Relaxed crystal structures

ZrTi2N (C2/m), relaxed in r2SCAN:
{"group": "C2/m", "cell": {"a": 5.149, "b": 9.811, "c": 4.888, "beta": 90.41}, "sites": [["Zr", "4i", 0.1987, 0, 0.2422], ["Ti", "8j", 0.1801, 0.3132, 0.2474], ["N", "4g", 0, 0.1656, 0]]}
